Mg2LiInSe4 (Cm)

Mg2LiInSe4 was modelled from Mg2AgInSe4 (Cm; itself a constructed crystal) by replacing Ag by Li.

We optimised the atoms and lattice with plane-wave HSE06, keeping the symmetry. For comparison we relaxed it with r2SCAN and the machine-learned potential PET-MAD-S 1.6.

Computing times, on virtual CPUs of a shared Intel Xeon server
Method | k-points | One run
HSE06 | 9×6×9 | 2.1 min on 16 CPUs
r2SCAN | 9×6×9 | 3.5 min on 4 CPUs
PET-MAD-S 1.6 | n/a | under 1 s on 1 CPU
One run is the wall time to compute the 8-atom cell from scratch, at fixed geometry with those k-points, plus any analysis of its bands, orbitals and charges, which differs between methods.

data_Mg2LiInSe4
_symmetry_space_group_name_H-M 'Cm'
_symmetry_Int_Tables_number 8
_cell_length_a 15.458
_cell_length_b 4.213
_cell_length_c 7.338
_cell_angle_alpha 90
_cell_angle_beta 118.09
_cell_angle_gamma 90
loop_
_atom_site_label
_atom_site_fract_x
_atom_site_fract_y
_atom_site_fract_z
Mg1 0.237 0 0.5781
Mg2 0.7364 0 0.0969
Se1 0.1779 0 0.1936
Se2 0.4242 0 0.7891
Se3 0.6758 0 0.6972
Se4 0.9291 0 0.2742
Li1 0.9937 0 0.999
In1 0.4828 0 0.5193

Li has 4 Se at 2.51 to 2.64 Å; Mg has 4 Se at 2.52 to 2.63 Å; In has 4 Se at 2.54 to 2.64 Å.

Band gap (eV): HSE06 gives 2.26, r2SCAN gives 1.77
Formation energy (eV/atom): HSE06 gives −1.196, r2SCAN gives −1.242, PET-MAD-S 1.6 gives −1.245
Volume per atom (Å³): HSE06 gives 26.35, r2SCAN gives 26.30, PET-MAD-S 1.6 gives 26.33
Bulk modulus (GPa): PET-MAD-S 1.6 gives 40
Harmonic-mean electron mass (m_e): r2SCAN gives 0.224

In HSE06 the gap is direct.

At 0 K, PET-MAD-S 1.6 finds no imaginary vibration in a supercell of 16 atoms.